Relaxed point defects in ZnBe3Se4 (I-42m)

Each is one defect in a periodic cell, named by the atoms that it adds and removes. Nearby atoms may have rearranged, and its site needn't be the most stable one. Unless it was free, the lattice is the bulk crystal's, which may come from another functional.

As in place of one Se atom (AsBe18Se23Zn6, charge +3), relaxed in r2SCAN+rVV10:
48
Lattice="2.6389 -7.9167 -5.2544 2.6389 7.9167 -5.2544 7.9167 -2.6389 5.2544" pbc="T T T"
Be 5.341 -2.608 -7.948
Be 8.203 -0.312 -7.537
Be 5.211 2.853 -7.394
Se 4.033 -4.059 -6.72
Se 6.511 -1.26 -6.605
Se 4.056 1.183 -6.597
Be 5.472 -5.084 -5.493
Zn 2.708 -2.591 -5.333
Be 10.547 -0.137 -5.33
Zn 7.927 -2.71 -5.24
Be 5.293 -0.024 -5.19
Zn 7.892 2.594 -5.203
Zn 2.635 2.661 -5.224
Be 5.229 5.338 -5.16
As 3.398 -6.019 -3.939
Se 11.832 -4.022 -3.889
Se 4.017 -1.262 -3.857
Se 9.319 -1.275 -3.88
Se 6.519 1.207 -3.85
Se 4.052 4.005 -3.858
Se 6.44 -4.094 -3.826
Be 2.619 0.007 -2.652
Be 7.877 5.215 -2.692
Be 7.94 -5.323 -2.648
Be 10.543 -2.661 -2.646
Be 5.273 -2.598 -2.597
Be 7.921 -0.025 -2.64
Be 5.297 2.606 -2.617
Be 10.35 2.9 -2.37
Se 9.092 -9.197 -1.532
Se 9.151 -3.909 -1.4
Se 6.706 -1.411 -1.377
Se 3.87 1.357 -1.378
Se 9.181 1.375 -1.394
Se 6.679 3.846 -1.388
Se 6.686 -6.663 -1.339
Se 1.393 -1.358 -1.327
Se 3.927 -3.746 -1.201
Zn 10.485 -10.469 -0.081
Be 7.932 -2.66 -0.029
Zn 5.325 0.003 -0.014
Be 7.931 2.635 -0.02
Se 9.464 -6.997 1.218
Se 6.696 -3.913 1.345
Se 9.171 -1.432 1.336
Se 3.88 -1.359 1.376
Se 6.7 1.414 1.351
Be 7.898 -0.034 2.534

As in place of one Se atom (AsBe36Se47Zn12, charge -1), relaxed in r2SCAN+rVV10:
96
Lattice="-7.9167 -7.9167 -5.2544 7.9167 -7.9167 -5.2544 5.2778 -5.2778 10.5088" pbc="T T T"
Zn 0.075 -15.757 -10.428
As 1.436 -14.402 -9.11
Be 0.04 -13.228 -7.916
Se -4.034 -11.793 -6.634
Se 1.23 -11.776 -6.623
Zn -2.63 -13.194 -5.258
Zn 2.639 -13.195 -5.279
Be -5.278 -10.547 -5.261
Be 0.007 -10.544 -5.254
Zn -2.652 -7.916 -5.252
Zn 2.643 -7.912 -5.252
Be 5.286 -10.549 -5.244
Se 4.041 -17.068 -3.88
Se 1.242 -14.595 -3.89
Se -1.229 -11.796 -3.879
Se 4.04 -11.797 -3.877
Se -4.033 -9.332 -3.875
Se 1.244 -9.31 -3.87
Se 6.522 -9.314 -3.887
Se -1.235 -6.513 -3.879
Se 4.045 -6.518 -3.876
Be -5.306 -7.881 -2.663
Be 2.638 -15.832 -2.635
Be 0.009 -13.198 -2.637
Be 5.274 -13.197 -2.623
Be -2.635 -10.556 -2.638
Be 2.641 -10.561 -2.627
Be 7.913 -10.541 -2.63
Be 0 -7.912 -2.628
Be 5.296 -7.924 -2.63
Be -2.641 -5.277 -2.619
Be 2.649 -5.277 -2.629
Se 1.401 -17.232 -1.379
Se -1.395 -14.43 -1.379
Se 3.879 -14.443 -1.375
Se -3.872 -11.952 -1.375
Se 1.4 -11.959 -1.376
Se 6.675 -11.954 -1.379
Se -1.39 -9.16 -1.376
Se 3.877 -9.156 -1.381
Se 9.155 -9.163 -1.37
Se -3.86 -6.688 -1.368
Se 1.403 -6.674 -1.381
Se 6.673 -6.681 -1.371
Se -1.393 -3.872 -1.377
Be 2.651 -18.476 -0.005
Zn 5.285 -15.86 0.002
Zn 0.001 -15.833 0.002
Be -2.637 -13.192 0.002
Be 2.646 -13.197 -0.002
Be 7.913 -13.197 -0.003
Zn 0.005 -10.556 0.009
Zn 10.551 -10.555 0.005
Zn 5.28 -10.55 -0.002
Be -2.628 -7.91 0.002
Be 2.645 -7.912 -0.003
Be 7.913 -7.922 -0.009
Zn 0.005 -5.269 0.002
Se 3.869 -17.233 1.379
Se 1.402 -14.431 1.372
Se 6.683 -14.439 1.376
Se -1.398 -11.957 1.375
Se 3.885 -11.957 1.374
Se 9.15 -11.961 1.377
Se 6.677 -9.158 1.382
Se 1.41 -9.149 1.373
Se -1.392 -6.672 1.381
Se 3.881 -6.675 1.379
Se 1.404 -3.875 1.38
Be 2.643 -15.836 2.615
Be 7.923 -15.842 2.635
Be 0 -13.199 2.635
Be 5.28 -13.204 2.622
Be 10.563 -13.185 2.634
Be -2.645 -10.558 2.633
Be 2.641 -10.562 2.625
Be 7.92 -10.557 2.628
Be -0.001 -7.917 2.629
Be 5.28 -7.916 2.629
Be 2.643 -5.273 2.629
Se 4.036 -14.59 3.875
Se 9.321 -14.59 3.881
Se 1.25 -11.792 3.861
Se 6.517 -11.799 3.871
Se 11.796 -11.804 3.876
Se -1.232 -9.314 3.86
Se 4.043 -9.316 3.874
Se 1.246 -6.514 3.877
Be -0.02 -10.58 5.277
Be 5.281 -10.558 5.251
Zn 2.644 -7.917 5.264
Se 1.252 -9.31 6.636
Se 6.521 -9.323 6.628
Se 4.047 -6.512 6.632
Be 5.293 -7.909 7.886
Se 6.67 -6.676 9.131

As in place of one Se atom (AsBe36Se47Zn12, atomic moments summing to 0.6 μB), relaxed in r2SCAN+rVV10:
96
Lattice="-7.9167 -7.9167 -5.2544 7.9167 -7.9167 -5.2544 5.2778 -5.2778 10.5088" pbc="T T T"
As 1.458 -14.375 -9.043
Be 0.004 -13.189 -7.875
Se -4.037 -11.793 -6.622
Se 1.235 -11.777 -6.603
Be 0.003 -15.833 -5.25
Be 5.302 -10.535 -5.257
Zn 2.65 -13.182 -5.249
Be -5.266 -10.553 -5.243
Be -0.004 -10.542 -5.239
Zn -2.653 -7.917 -5.237
Zn 2.642 -7.916 -5.246
Se 4.04 -17.067 -3.883
Se 1.246 -14.59 -3.877
Se -1.238 -11.794 -3.871
Se 4.065 -11.775 -3.875
Se -4.025 -9.332 -3.861
Se 1.242 -9.309 -3.865
Se 6.559 -9.274 -3.878
Se -1.238 -6.513 -3.873
Se 4.042 -6.512 -3.874
Be 2.644 -15.829 -2.628
Be 0.005 -13.193 -2.629
Be 5.288 -13.192 -2.624
Be -2.632 -10.563 -2.619
Be 2.647 -10.553 -2.626
Be 7.933 -10.548 -2.624
Be -5.28 -7.922 -2.623
Be -0.002 -7.915 -2.619
Be 5.29 -7.9 -2.62
Be -2.647 -5.297 -2.617
Be 2.644 -5.276 -2.62
Se 3.89 -19.691 -1.375
Se 1.402 -17.227 -1.376
Se -1.399 -14.432 -1.379
Se 3.887 -14.433 -1.377
Se 1.404 -11.953 -1.377
Se 6.688 -11.951 -1.379
Se -1.392 -9.161 -1.367
Se 3.887 -9.152 -1.382
Se 9.16 -9.171 -1.356
Se -3.867 -6.686 -1.354
Se 1.4 -6.674 -1.374
Se 6.674 -6.673 -1.36
Se -1.401 -3.876 -1.383
Be 2.638 -18.463 0.007
Zn 5.275 -15.844 0.012
Be 2.649 -13.19 -0.005
Be 7.918 -13.197 0.005
Zn 0.003 -10.558 0.01
Zn 10.555 -10.566 0.017
Zn 5.287 -10.548 0.001
Be -2.624 -7.917 0.009
Be 2.647 -7.914 -0.004
Zn 0.005 -5.266 0.002
Zn 5.27 -5.28 0.016
Se 3.862 -17.226 1.389
Se 1.41 -14.437 1.363
Se 6.683 -14.438 1.382
Se -1.404 -11.966 1.366
Se 3.891 -11.957 1.375
Se 9.157 -11.967 1.391
Se 1.408 -9.15 1.372
Se 6.682 -9.154 1.389
Se -1.389 -6.669 1.376
Se 3.872 -6.683 1.389
Se 1.411 -3.878 1.384
Be 2.638 -15.828 2.632
Be 7.905 -15.843 2.638
Be 0.011 -13.201 2.6
Be 5.28 -13.2 2.632
Be 10.562 -13.199 2.637
Be -2.641 -10.551 2.602
Be 2.646 -10.559 2.612
Be 7.921 -10.557 2.635
Be 0.006 -7.91 2.616
Be 5.276 -7.918 2.635
Be 2.642 -5.283 2.639
Se 1.253 -11.81 3.843
Se -1.253 -9.301 3.841
Se -1.218 -14.591 3.87
Se 4.033 -14.585 3.888
Se 9.321 -14.595 3.877
Se 6.518 -11.796 3.882
Se 4.026 -9.319 3.884
Se 1.239 -6.526 3.888
Se 4.038 -4.044 3.886
Be -0.051 -10.604 5.145
Zn -2.578 -13.145 5.225
Be 5.275 -10.556 5.255
Zn 2.607 -7.946 5.277
Zn 7.912 -7.916 5.256
Be 5.27 -5.291 5.252
Se 1.178 -9.382 6.641
Se 6.518 -9.322 6.636
Se 4.027 -6.533 6.636
Be 5.279 -7.92 7.882

As in place of one Se atom (AsBe36Se47Zn12, charge +1), relaxed in r2SCAN+rVV10:
96
Lattice="-7.9167 -7.9167 -5.2544 7.9167 -7.9167 -5.2544 5.2778 -5.2778 10.5088" pbc="T T T"
As 1.68 -14.146 -8.973
Be 0.035 -13.093 -7.843
Se 1.251 -17.029 -6.657
Se -1.206 -14.562 -6.652
Se -4.031 -11.783 -6.635
Se 1.208 -11.734 -6.518
Be 0.011 -15.808 -5.264
Zn -2.623 -13.181 -5.265
Be 5.296 -10.532 -5.271
Zn -2.651 -7.918 -5.252
Zn 2.657 -13.166 -5.213
Be -5.248 -10.556 -5.237
Be -0.038 -10.502 -5.195
Se 4.018 -17.079 -3.894
Se 1.242 -14.582 -3.874
Se -1.252 -11.785 -3.855
Se 4.077 -11.75 -3.868
Se -4.02 -9.314 -3.861
Se 1.24 -9.289 -3.855
Se 6.574 -9.258 -3.887
Se -1.255 -6.519 -3.874
Se 4.044 -6.505 -3.891
Be 2.642 -15.824 -2.635
Be 0.002 -13.185 -2.628
Be 5.302 -13.176 -2.632
Be -2.638 -10.557 -2.611
Be 2.655 -10.528 -2.625
Be 7.953 -10.535 -2.631
Be -5.186 -7.877 -2.592
Be 0.001 -7.905 -2.612
Be 5.297 -7.872 -2.633
Be -2.655 -5.365 -2.578
Be 2.647 -5.267 -2.631
Se 3.878 -19.674 -1.386
Se 1.408 -17.229 -1.387
Se 3.895 -14.422 -1.405
Se 1.419 -11.95 -1.396
Se 6.706 -11.938 -1.389
Se -1.39 -9.157 -1.37
Se 3.907 -9.128 -1.391
Se 1.408 -6.661 -1.386
Se -1.425 -3.879 -1.406
Se -3.831 -6.701 -1.27
Be 2.639 -18.44 0.016
Zn 5.264 -15.828 -0.013
Be 2.654 -13.193 -0.03
Be 7.91 -13.183 0.014
Zn 0.013 -10.566 -0.022
Zn 5.301 -10.539 -0.022
Zn 10.534 -10.542 -0.027
Be -2.599 -7.944 0.046
Be 2.652 -7.903 -0.02
Zn 0.007 -5.261 -0.021
Se 1.414 -14.445 1.334
Se -1.415 -11.972 1.343
Se 3.904 -11.957 1.338
Se 1.414 -9.155 1.345
Se 3.883 -17.206 1.385
Se 6.667 -14.439 1.37
Se 9.156 -11.946 1.374
Se 6.688 -9.142 1.367
Se -1.378 -6.654 1.368
Se 3.885 -6.673 1.364
Se 1.405 -3.872 1.369
Be 0.012 -13.216 2.547
Be 2.639 -15.817 2.623
Be 5.273 -13.189 2.625
Be 10.531 -13.194 2.624
Be -2.659 -10.554 2.561
Be 2.655 -10.566 2.556
Be 7.916 -10.544 2.626
Be 0.01 -7.908 2.567
Be 5.283 -7.909 2.608
Be 2.647 -5.277 2.61
Be 7.818 -15.838 2.676
Se 1.274 -11.836 3.77
Se -1.282 -9.275 3.77
Se -1.196 -14.596 3.859
Se 4.03 -14.574 3.877
Se 9.304 -14.611 3.855
Se 6.517 -11.79 3.874
Se 4.034 -9.354 3.865
Se 1.207 -6.524 3.873
Se 6.508 -6.519 3.866
Se 4.021 -4.044 3.875
Be -0.093 -10.643 4.914
Zn 2.705 -7.856 5.122
Zn 7.914 -7.918 5.229
Be 5.261 -5.29 5.23
Zn 7.912 -13.191 5.254
Be 5.28 -10.569 5.268
Se 6.52 -9.313 6.622
Se 4.011 -6.545 6.641
Se 0.914 -9.632 6.731
Be 5.278 -7.941 7.874
Zn 5.262 -5.303 10.37
